Relaxed point defects in MgZnTe2 (I-42d)

Each is one defect in a periodic cell, named by the atoms that it adds and removes. Nearby atoms may have rearranged, and its site needn't be the most stable one. Unless it was free, the lattice is the bulk crystal's, which may come from another functional.

Mg in place of one Te atom (Mg13Te23Zn12, charge +1, atomic moments summing to 0.4 μB), relaxed in r2SCAN+rVV10:
48
Lattice="3.1441 -9.4324 -6.2108 3.1441 9.4324 -6.2108 9.4324 -3.1441 6.2108" pbc="T T T"
Mg 6.345 -3.081 -9.367
Zn 8.974 0.461 -8.935
Te 4.632 -4.717 -7.894
Te 4.832 1.428 -7.813
Te 7.827 -1.51 -7.638
Zn 6.29 -6.047 -6.478
Mg 3.23 3.129 -6.3
Zn 6.315 6.248 -6.199
Mg 9.442 -3.191 -6.141
Zn 6.216 -0.056 -6.138
Zn 12.626 0.024 -6.087
Mg 9.477 3.192 -6.105
Mg 5.737 -8.564 -5.371
Te 14.023 -4.692 -4.665
Te 4.84 4.698 -4.661
Te 7.664 -4.792 -4.643
Te 4.779 -1.618 -4.606
Te 11.135 -1.599 -4.618
Te 7.75 1.533 -4.647
Mg 3.69 -6.782 -3.192
Mg 3.114 0.036 -3.166
Mg 9.416 -6.323 -3.089
Zn 6.246 -3.181 -3.063
Mg 9.43 -0.027 -3.083
Zn 6.365 3.166 -3.147
Zn 12.583 -3.143 -3.043
Te 10.934 -10.765 -1.665
Te 4.705 1.694 -1.574
Te 11.037 1.676 -1.571
Te 7.872 4.644 -1.572
Te 4.723 -4.687 -1.54
Te 10.987 -4.629 -1.542
Te 1.614 -1.665 -1.539
Te 7.833 -1.719 -1.546
Te 7.896 -7.94 -1.42
Mg 12.247 6.151 -0.335
Zn 9.455 3.155 -0.053
Zn 9.419 -3.164 -0.003
Mg 6.275 -0.039 -0.003
Mg 12.511 -6.319 0.052
Te 10.913 -1.54 1.473
Te 7.944 1.612 1.474
Te 4.388 -1.385 1.584
Te 11.126 -8.075 1.689
Te 8.033 -4.689 1.653
Mg 6.207 -3.052 3.046
Zn 9.437 0.032 2.97
Zn 9.54 -6.409 3.078

Mg in place of one Te atom (Mg13Te23Zn12, charge -3, atomic moments summing to 0.3 μB), loosely relaxed in r2SCAN+rVV10:
48
Lattice="3.1441 -9.4324 -6.2108 3.1441 9.4324 -6.2108 9.4324 -3.1441 6.2108" pbc="T T T"
Zn 8.141 0.972 -9.604
Mg 6.278 -3.057 -9.297
Te 4.839 -4.89 -7.851
Te 7.923 -1.463 -7.777
Te 4.679 1.462 -7.704
Zn 6.29 -0.117 -6.258
Mg 3.218 -3.384 -6.225
Mg 3.159 3.167 -6.156
Mg 9.274 -3.228 -6.134
Mg 3.496 -8.91 -5.773
Zn 4.868 -6.531 -5.314
Te 7.631 -4.968 -4.74
Te 14.132 -4.585 -4.729
Te 4.833 -1.694 -4.679
Te 11.136 -1.637 -4.698
Te 7.801 1.543 -4.717
Te 4.874 4.769 -4.65
Mg 3.214 -6.424 -3.241
Zn 6.324 -3.335 -3.171
Mg 9.523 -0.003 -3.164
Zn 6.402 3.169 -3.167
Mg 9.351 -6.345 -3.071
Zn 12.6 -3.18 -3.089
Mg 3.191 -0.079 -3.126
Te 7.764 -8.091 -1.656
Te 8.035 -1.85 -1.7
Te 4.923 1.524 -1.664
Te 7.877 4.664 -1.553
Te 11.09 -10.87 -1.49
Te 11.083 -4.747 -1.546
Te 4.665 -4.627 -1.549
Te 11.007 1.712 -1.52
Te 1.526 -1.551 -1.441
Mg 6.534 -0.164 -0.162
Zn 9.402 -9.354 -0.053
Mg 6.35 -6.324 -0.111
Zn 9.543 -3.244 -0.014
Zn 3.22 -3.067 -0.024
Zn 9.459 3.225 0.051
Mg 3.346 0.826 0.598
Te 7.953 -4.699 1.548
Te 4.746 -1.519 1.479
Te 7.966 1.574 1.506
Te 10.812 -7.843 1.638
Te 10.902 -1.599 1.565
Mg 6.355 -3.053 3.144
Zn 9.43 0.062 3.124
Zn 9.462 -6.202 3.158

Zn in place of one Te atom (Mg12Te23Zn13, charge -2), relaxed in r2SCAN+rVV10:
48
Lattice="3.1441 -9.4324 -6.2108 3.1441 9.4324 -6.2108 9.4324 -3.1441 6.2108" pbc="T T T"
Mg 6.291 2.523 -9.612
Mg 6.331 -3.068 -9.388
Zn 9.196 0.355 -9.13
Te 4.736 -4.754 -7.879
Te 7.882 -1.513 -7.682
Te 4.669 1.358 -7.658
Zn 6.172 -6.491 -6.365
Mg 3.152 -3.22 -6.194
Mg 9.468 -3.17 -6.143
Zn 6.281 -0.1 -6.142
Mg 3.078 -8.883 -5.869
Zn 5.236 -7.836 -4.722
Te 7.727 -4.766 -4.73
Te 14.038 -4.665 -4.719
Te 7.834 1.535 -4.719
Te 4.863 4.739 -4.726
Te 4.782 -1.621 -4.593
Te 11.191 -1.592 -4.613
Zn 6.384 3.154 -3.231
Mg 9.343 -6.327 -3.126
Zn 6.273 -3.278 -3.115
Mg 3.097 0.008 -3.065
Mg 9.452 -0.041 -3.101
Zn 12.569 -3.248 -3.042
Te 4.63 -4.804 -1.705
Te 4.822 1.714 -1.727
Te 10.959 -10.819 -1.63
Te 7.817 -1.719 -1.569
Te 11.005 1.7 -1.561
Te 7.879 4.65 -1.611
Te 10.955 -4.683 -1.522
Te 7.979 -7.997 -1.399
Te 1.477 -1.491 -1.378
Mg 6.326 -6.259 -0.059
Zn 3.186 -3.145 -0.143
Zn 9.405 -3.151 -0.003
Mg 6.192 -0.015 -0.039
Mg 12.571 0.009 0.004
Zn 9.419 3.184 -0.024
Zn 9.582 -9.366 0.135
Te 10.856 -1.553 1.542
Te 4.469 -1.513 1.516
Te 7.912 1.597 1.471
Te 7.959 -4.698 1.583
Te 11.009 -7.861 1.754
Mg 6.223 -3.034 3.013
Zn 9.393 0.084 3.064
Zn 9.502 -6.183 3.201

Zn in place of one Te atom (Mg12Te23Zn13, charge -4), loosely relaxed in r2SCAN+rVV10:
48
Lattice="3.1441 -9.4324 -6.2108 3.1441 9.4324 -6.2108 9.4324 -3.1441 6.2108" pbc="T T T"
Zn 8.852 -0.209 -9.969
Mg 6.228 2.813 -9.618
Mg 6.251 -3.06 -9.357
Te 4.682 -4.778 -7.877
Te 7.863 -1.539 -7.7
Te 4.648 1.435 -7.672
Zn 5.704 -6.902 -6.328
Mg 3.153 -3.198 -6.214
Zn 6.291 -0.054 -6.211
Mg 9.443 -3.147 -6.102
Mg 3.755 -8.768 -5.542
Te 14.106 -4.584 -4.752
Te 7.714 -4.768 -4.735
Te 7.825 1.573 -4.731
Te 4.842 4.772 -4.689
Te 4.796 -1.587 -4.628
Te 11.205 -1.546 -4.644
Zn 5.449 -7.305 -3.992
Zn 6.348 3.154 -3.183
Mg 9.273 -6.338 -3.102
Zn 6.286 -3.274 -3.136
Zn 12.597 -3.212 -3.091
Mg 3.106 0.001 -3.056
Mg 9.476 -0.006 -3.128
Te 4.599 -4.688 -1.652
Te 4.777 1.719 -1.667
Te 7.824 -8.162 -1.648
Te 10.965 -4.667 -1.564
Te 7.848 -1.689 -1.596
Te 7.877 4.644 -1.563
Te 10.991 1.728 -1.535
Te 11.15 -10.96 -1.447
Te 1.486 -1.494 -1.389
Mg 6.324 -6.348 -0.234
Zn 9.548 -9.317 -0.057
Zn 3.211 -3.089 -0.11
Mg 6.202 -0.016 -0.052
Zn 9.409 -3.163 -0.02
Mg 12.551 0.03 0.039
Zn 9.424 3.209 0.082
Te 7.94 -4.77 1.494
Te 4.716 -1.689 1.547
Te 10.836 -1.561 1.55
Te 7.878 1.577 1.51
Te 10.896 -7.777 1.658
Zn 9.31 0.027 3.12
Zn 9.506 -6.154 3.187
Mg 6.417 -3.116 3.154

Zn in place of one Te atom (Mg12Te23Zn13, charge -3, atomic moments summing to 0.4 μB), loosely relaxed in r2SCAN+rVV10:
48
Lattice="3.1441 -9.4324 -6.2108 3.1441 9.4324 -6.2108 9.4324 -3.1441 6.2108" pbc="T T T"
Zn 8.662 -0.32 -9.947
Mg 6.264 -3.067 -9.358
Te 4.667 -4.763 -7.889
Te 7.853 -1.578 -7.657
Te 4.69 1.451 -7.714
Zn 5.651 -6.877 -6.441
Zn 6.292 -0.041 -6.21
Mg 3.154 3.169 -6.175
Mg 9.401 -3.246 -6.077
Mg 3.793 -8.936 -5.771
Te 14.14 -4.568 -4.754
Te 7.627 -4.852 -4.715
Te 11.15 -1.572 -4.66
Te 7.82 1.572 -4.718
Te 4.863 4.77 -4.67
Te 4.805 -1.59 -4.642
Zn 5.288 -7.405 -4.126
Mg 3.178 -6.393 -3.196
Zn 6.361 3.15 -3.163
Mg 9.3 -6.327 -3.087
Zn 6.304 -3.243 -3.136
Zn 12.607 -3.186 -3.121
Mg 3.144 0.007 -3.082
Mg 9.465 -0.003 -3.113
Te 7.768 -8.122 -1.674
Te 4.774 1.722 -1.652
Te 10.983 -4.638 -1.575
Te 7.85 -1.684 -1.579
Te 7.892 4.636 -1.553
Te 4.667 -4.6 -1.542
Te 1.557 -1.578 -1.459
Te 11.016 1.715 -1.536
Te 11.143 -10.927 -1.435
Mg 6.357 -6.33 -0.152
Zn 9.446 -9.358 -0.088
Mg 12.572 -6.326 -0.009
Zn 3.241 -3.051 -0.002
Zn 9.439 -3.14 -0.016
Mg 6.22 0.004 -0.037
Zn 9.47 3.219 0.061
Te 7.977 -4.735 1.527
Te 7.913 1.61 1.506
Te 10.878 -7.832 1.597
Te 4.703 -1.595 1.62
Te 10.863 -1.548 1.559
Zn 9.318 0.038 3.102
Zn 9.502 -6.212 3.153
Mg 6.407 -3.106 3.169

One interstitial Mg atom (Mg33Te64Zn32, charge +2), relaxed in r2SCAN+rVV10:
129
Lattice="0 -12.5765 -12.4215 -12.5765 0 -12.4215 12.5765 0 -12.4215" pbc="T T T"
Mg 0 -9.434 -34.158
Zn -3.131 -12.56 -34.133
Te -1.564 -11.116 -32.595
Zn -0.001 -6.291 -31.051
Mg -3.143 -9.434 -31.048
Mg 3.141 -9.436 -31.046
Te -4.815 -11.01 -29.487
Te 1.446 -10.999 -29.5
Te -1.452 -7.867 -29.502
Mg 3.127 -12.56 -27.961
Mg -3.128 -6.309 -27.955
Zn -6.293 -9.473 -27.94
Zn -0.008 -9.435 -27.94
Mg 3.141 -6.285 -27.927
Te -7.858 -10.907 -26.384
Te -1.563 -10.902 -26.385
Te 4.679 -10.852 -26.421
Te -4.679 -8.021 -26.415
Te 1.555 -7.97 -26.387
Te -1.569 -4.612 -26.401
Mg 6.294 -12.387 -24.844
Zn -9.44 -9.473 -24.842
Zn -3.14 -9.48 -24.825
Zn 3.137 -9.394 -24.836
Mg -6.294 -6.482 -24.843
Mg 0.017 -6.279 -24.823
Zn -3.036 -3.144 -24.832
Te -10.897 -11.016 -23.277
Te -4.602 -11.026 -23.279
Te 1.688 -11.005 -23.301
Te 8.006 -10.968 -23.255
Te -8.004 -7.903 -23.256
Te -1.687 -7.866 -23.297
Te 4.602 -7.855 -23.283
Te -4.632 -4.738 -23.269
Te 1.697 -4.719 -23.281
Te -1.686 -1.565 -23.264
Mg -6.289 -9.476 -21.729
Mg -0.001 -9.439 -21.714
Mg 6.291 -9.398 -21.727
Zn -9.444 -6.312 -21.717
Zn 3.143 -6.298 -21.729
Mg 0.023 -3.154 -21.735
Mg 6.285 -3.148 -21.742
Zn 3.145 -0.01 -21.734
Zn 3.04 -12.445 -21.602
Zn -3.035 -6.434 -21.589
Mg -6.288 -3.145 -21.528
Te -7.872 -11.128 -20.173
Te -1.574 -11.126 -20.177
Te 4.751 -11.111 -20.163
Te -11.01 -7.754 -20.175
Te -4.753 -7.765 -20.159
Te 1.572 -7.754 -20.176
Te 7.874 -7.741 -20.178
Te -1.571 -4.813 -20.166
Te 4.717 -4.836 -20.187
Te 1.565 -1.459 -20.182
Te -7.894 -4.862 -20.137
Te -4.682 -1.432 -20.134
Zn 6.281 -6.297 -18.656
Mg 3.135 -3.157 -18.659
Zn -0.001 -12.568 -18.625
Mg -3.136 -9.44 -18.622
Mg 3.135 -9.438 -18.62
Zn -6.29 -6.288 -18.581
Zn -0.003 -6.308 -18.624
Mg -9.436 -3.147 -18.579
Mg -3.139 -3.147 -18.578
Zn -6.286 -0.004 -18.58
Zn 0.002 -0.005 -18.629
Te -4.856 -10.996 -17.081
Te 1.458 -11.011 -17.067
Te -7.76 -7.86 -17.067
Te -1.465 -7.863 -17.069
Te 4.857 -7.88 -17.082
Te -11.129 -4.728 -17.064
Te -4.832 -4.718 -17.056
Te 1.452 -4.708 -17.082
Te 7.771 -4.74 -17.099
Te -7.744 -1.576 -17.056
Te -1.442 -1.572 -17.061
Te 4.805 -1.56 -17.097
Zn 6.29 -3.15 -15.674
Mg -3.044 -12.462 -15.625
Mg 3.043 -6.417 -15.629
Zn -6.282 -9.401 -15.525
Zn -0.006 -9.438 -15.527
Mg -3.141 -6.288 -15.513
Zn -0.015 -3.161 -15.513
Zn -12.553 -3.138 -15.52
Zn -6.287 -3.145 -15.503
Mg -9.435 -0.006 -15.513
Mg -3.142 -0.015 -15.508
Te -4.719 -7.966 -13.964
Te 4.698 -4.664 -14.018
Te -7.861 -4.604 -13.966
Te -1.575 -4.603 -13.961
Te -11.002 -1.693 -13.962
Te -4.713 -1.692 -13.961
Te 1.57 -1.677 -13.98
Te 7.879 -1.634 -14.012
Te -1.563 -10.881 -13.94
Te 1.559 -7.995 -13.944
Zn -3.136 -9.392 -12.417
Mg -6.289 -6.278 -12.412
Mg -0.015 -6.288 -12.42
Zn 3.035 -3.155 -12.422
Mg 6.289 -3.152 -12.384
Zn -9.424 -3.148 -12.418
Zn -3.149 -3.147 -12.41
Mg -12.56 -0.008 -12.416
Mg -6.29 -0.019 -12.41
Mg -0.018 -0.013 -12.403
Te -1.679 -7.851 -10.855
Te -4.603 -4.715 -10.863
Te -7.98 -1.577 -10.86
Te -1.689 -1.58 -10.859
Te 4.631 -1.561 -10.855
Te 1.687 -4.731 -10.848
Zn -3.144 -6.274 -9.317
Mg -0.016 -3.145 -9.312
Zn -3.142 -0.015 -9.308
Te -1.564 -4.835 -7.76
Te -4.721 -1.465 -7.765
Te 1.575 -1.48 -7.747
Mg -3.136 -3.14 -6.237
Zn -6.283 -0.002 -6.233
Te -1.453 -1.591 -4.66

One interstitial Zn atom (Mg32Te64Zn33, charge +2), relaxed in r2SCAN+rVV10:
129
Lattice="0 -12.5765 -12.4215 -12.5765 0 -12.4215 12.5765 0 -12.4215" pbc="T T T"
Te -1.57 -11.126 -32.63
Zn -0.007 -12.575 -31.064
Te -1.43 -7.887 -29.556
Te -4.818 -11.002 -29.539
Te 1.46 -11.009 -29.516
Mg 3.143 -12.575 -27.954
Zn 0.018 -9.44 -27.98
Te -7.861 -10.875 -26.403
Te -1.568 -10.894 -26.435
Te 4.726 -10.888 -26.42
Te 1.598 -7.997 -26.429
Te -4.712 -7.932 -26.405
Te -1.588 -4.634 -26.407
Zn -3.161 -6.255 -25.003
Mg 6.288 -12.554 -24.854
Zn -3.165 -9.564 -24.873
Zn 3.18 -9.437 -24.856
Mg 0.141 -6.287 -24.859
Te -10.896 -11.01 -23.309
Te -4.63 -11.017 -23.292
Te 1.689 -11.007 -23.333
Te 7.98 -11 -23.313
Te -8.013 -7.896 -23.28
Te -1.715 -7.831 -23.322
Te 4.606 -7.849 -23.312
Te -4.6 -4.743 -23.295
Te 1.706 -4.684 -23.287
Te -1.663 -1.563 -23.289
Zn -9.434 -12.569 -21.752
Zn 3.138 -12.571 -21.753
Zn 9.424 -12.556 -21.762
Mg 6.291 -9.428 -21.769
Zn 3.162 -6.288 -21.759
Mg 0.069 -9.483 -21.721
Mg -6.312 -9.449 -21.733
Mg 0.017 -3.132 -21.728
Zn -3.147 -6.303 -21.582
Te -7.866 -11.126 -20.186
Te -1.587 -11.097 -20.219
Te 4.714 -11.108 -20.218
Te -11.004 -7.758 -20.206
Te -4.744 -7.775 -20.164
Te 1.554 -7.723 -20.22
Te 7.855 -7.738 -20.217
Te -7.857 -4.846 -20.213
Te -1.563 -4.804 -20.171
Te 4.708 -4.81 -20.214
Te -4.709 -1.464 -20.215
Te 1.573 -1.445 -20.193
Zn 0.014 -12.547 -18.679
Mg 3.122 -9.432 -18.684
Mg 9.431 -9.426 -18.694
Zn 6.282 -6.276 -18.699
Mg -9.433 -9.432 -18.641
Mg -3.137 -9.443 -18.614
Zn -6.3 -6.274 -18.619
Zn -0.002 -6.295 -18.625
Mg -3.161 -3.132 -18.617
Mg 3.14 -3.138 -18.646
Te -4.829 -11.014 -17.087
Te 1.457 -10.994 -17.106
Te -7.741 -7.868 -17.092
Te -1.463 -7.856 -17.087
Te 4.793 -7.814 -17.129
Te -11.091 -4.748 -17.128
Te -4.835 -4.716 -17.087
Te 1.445 -4.704 -17.102
Te 7.715 -4.685 -17.132
Te -7.746 -1.564 -17.109
Te -1.464 -1.564 -17.092
Te 4.825 -1.57 -17.09
Zn 6.11 -9.547 -15.728
Mg 9.432 -6.288 -15.727
Mg 3.148 -12.565 -15.571
Zn -6.295 -3.141 -15.553
Zn 6.271 -3.134 -15.55
Mg -3.137 -12.557 -15.53
Zn -6.269 -9.427 -15.536
Zn -0.005 -9.431 -15.55
Mg -9.4 -6.29 -15.535
Mg -3.145 -6.283 -15.53
Mg 3.1 -6.277 -15.537
Zn -0.012 -3.143 -15.543
Mg -3.161 -0.019 -15.542
Te -1.57 -10.881 -13.993
Te -4.711 -7.972 -13.987
Te 1.554 -7.97 -13.992
Te -7.854 -4.594 -13.992
Te -1.579 -4.592 -13.989
Te 4.688 -4.58 -14.006
Te -11.002 -1.68 -13.98
Te -4.726 -1.692 -13.995
Te 1.563 -1.686 -13.998
Te 7.849 -1.681 -13.999
Mg -6.292 -0.019 -12.453
Mg -0.007 -12.552 -12.448
Zn -3.142 -9.426 -12.441
Zn 3.099 -9.43 -12.447
Mg -6.278 -6.282 -12.441
Mg -0.017 -6.281 -12.439
Mg 6.128 -6.292 -12.424
Zn -9.402 -3.143 -12.439
Zn -3.154 -3.148 -12.437
Zn 3.114 -3.137 -12.436
Zn 9.438 -3.019 -12.432
Mg -0.009 -0.017 -12.439
Te -1.688 -7.86 -10.888
Te -4.604 -4.712 -10.884
Te 1.679 -4.718 -10.888
Te -7.98 -1.557 -10.888
Te -1.699 -1.57 -10.89
Te 4.587 -1.558 -10.907
Mg -0.009 -9.431 -9.34
Zn -3.144 -6.287 -9.349
Zn 3.115 -6.284 -9.333
Mg -6.286 -3.136 -9.345
Mg -0.005 -3.139 -9.346
Mg 6.197 -3.07 -9.281
Zn -3.141 -0.018 -9.331
Te -1.572 -4.828 -7.797
Te 1.565 -1.454 -7.792
Te -4.725 -1.447 -7.783
Zn -0.005 -6.29 -6.275
Mg -3.146 -3.142 -6.268
Mg 3.16 -3.126 -6.258
Zn 6.271 -0.001 -6.256
Zn -6.289 -0.002 -6.216
Te -1.476 -1.553 -4.701
Zn 0.191 -2.987 -3.323
